Relaxed surfaces of V3Cr3Si2 (R32)

Miller indices refer to the conventional cell with roughly a = 6.5 Å, c = 7.9 Å. A slab's termination, or an adsorbate's site, needn't be the most stable one. Unless it was free, the lattice is the bulk crystal's, which may come from another functional.

A (10-11) slab (12 Cr, 8 Si and 12 V atoms), relaxed in RPBE:
32
Lattice="6.5436 0 0 0 6.5489 0 0 0 23.8178" pbc="T T F"
V 4.905 6.509 7.402
Si 0.049 1.693 8.37
Si 3.24 4.887 8.433
V 4.099 2.421 8.523
V 0.793 5.732 8.511
Cr 2.474 0.784 8.61
Cr 5.691 4.116 8.599
Cr 4.911 0.015 9.525
Cr 1.64 3.255 9.477
V 0.798 0.823 10.732
Cr 5.713 2.434 10.739
V 4.092 4.113 10.749
Si 3.272 1.641 10.795
Si 0.013 4.904 10.778
Cr 2.476 5.747 10.757
V 1.639 3.285 11.854
V 4.911 0 11.964
Si 0.001 1.645 13.022
Si 3.285 4.93 13.04
Cr 2.441 0.851 13.079
V 4.07 2.462 13.086
Cr 5.747 4.087 13.061
V 0.821 5.721 13.069
Cr 4.912 0.03 14.341
Cr 1.64 3.271 14.292
Cr 5.745 2.501 15.207
Cr 2.419 5.718 15.219
V 0.827 0.864 15.295
V 4.065 4.102 15.307
Si 3.32 1.592 15.448
Si 6.512 4.947 15.385
V 1.633 3.325 16.416

A (10-11) slab with H added as an adsorbate (12 Cr, 1 H, 8 Si and 12 V atoms), relaxed in RPBE with the first 17 atoms held:
33
Lattice="6.5436 0 0 0 6.5489 0 0 0 23.8178" pbc="T T F"
V 4.905 6.509 6.152
Si 0.049 1.693 7.12
Si 3.24 4.887 7.183
V 4.099 2.421 7.273
Cr 5.691 4.116 7.349
V 0.793 5.732 7.261
Cr 2.474 0.784 7.36
Cr 1.64 3.255 8.227
Cr 4.911 0.015 8.275
V 0.798 0.823 9.482
Si 3.272 1.641 9.545
Cr 5.713 2.434 9.489
V 4.092 4.113 9.499
Si 0.013 4.904 9.528
Cr 2.476 5.747 9.507
V 1.639 3.285 10.604
V 4.911 0 10.714
Cr 2.444 0.843 11.824
Si 0 1.641 11.772
V 4.07 2.467 11.833
Cr 5.743 4.088 11.799
Si 3.281 4.93 11.806
V 0.828 5.72 11.811
Cr 1.631 3.258 13.039
Cr 4.929 0.043 13.092
Cr 5.741 2.492 13.958
Cr 2.397 5.733 14
V 0.835 0.854 14.052
V 4.097 4.072 14.066
Si 6.504 4.938 14.1
Si 3.314 1.594 14.176
V 1.68 3.409 15.154
H 2.975 4.782 15.479

A (10-11) slab with H added as an adsorbate (12 Cr, 1 H, 8 Si and 12 V atoms), relaxed in RPBE with the first 17 atoms held:
33
Lattice="6.5436 0 0 0 6.5489 0 0 0 23.8178" pbc="T T F"
V 4.905 6.509 6.152
Si 0.049 1.693 7.12
Si 3.24 4.887 7.183
V 4.099 2.421 7.273
Cr 5.691 4.116 7.349
V 0.793 5.732 7.261
Cr 2.474 0.784 7.36
Cr 1.64 3.255 8.227
Cr 4.911 0.015 8.275
V 0.798 0.823 9.482
Si 3.272 1.641 9.545
Cr 5.713 2.434 9.489
V 4.092 4.113 9.499
Si 0.013 4.904 9.528
Cr 2.476 5.747 9.507
V 1.639 3.285 10.604
V 4.911 0 10.714
Cr 2.438 0.845 11.828
Si 0 1.643 11.77
V 4.069 2.464 11.835
Cr 5.739 4.089 11.811
Si 3.287 4.93 11.789
V 0.824 5.72 11.82
Cr 1.631 3.267 13.028
Cr 4.909 0.034 13.117
V 0.85 0.845 14.041
Cr 5.737 2.513 13.952
Cr 2.422 5.695 13.969
V 4.054 4.097 14.058
Si 6.512 4.909 14.114
Si 3.272 1.602 14.166
H 5.637 0.88 14.657
V 1.659 3.342 15.161
